Relaxed crystal structures

As4S3 (Pnma), relaxed in r2SCAN+rVV10:
{"group": "Pnma", "cell": {"a": 10.814, "b": 9.399, "c": 7.193}, "sites": [["As", "4c", 0.2414, 0.25, 0.1063], ["As", "4c", 0.9319, 0.25, -0.0602], ["As", "8d", 0.0678, 0.1169, 0.7227], ["S", "4c", 0.0442, 0.25, 0.1991], ["S", "8d", 0.2313, 0.0704, 0.8999]]}

As4S6 (Fd-3m), relaxed in r2SCAN+rVV10:
{"group": "Fd-3m", "origin": 1, "cell": {"a": 13.671}, "sites": [["As", "32e", 0.9011, 0.9011, 0.9011], ["S", "48f", 0.1857, 0, 0]]}
